Relaxed crystal structures

NiHfF6 (Fm-3m), relaxed in r2SCAN+U:
{"group": "Fm-3m", "cell": {"a": 7.987}, "sites": [["Ni", "4a", 0, 0, 0], ["Hf", "4b", 0.5, 0.5, 0.5], ["F", "24e", 0.2498, 0, 0]]}

LiNiF3 (R3c), relaxed in r2SCAN+U:
{"group": "R3c", "cell": {"a": 5.031, "c": 13.741}, "sites": [["Li", "6a", 0, 0, 0.288], ["Ni", "6a", 0, 0, -0.0083], ["F", "18b", 0.0242, 0.3535, 0.0653]]}

Mg2NiF6 (P-31m), relaxed in r2SCAN+U:
{"group": "P-31m", "cell": {"a": 5.058, "c": 4.352}, "sites": [["Ni", "1a", 0, 0, 0], ["Mg", "2d", "1/3", "2/3", 0.5], ["F", "6k", 0.3353, 0, 0.2597]]}
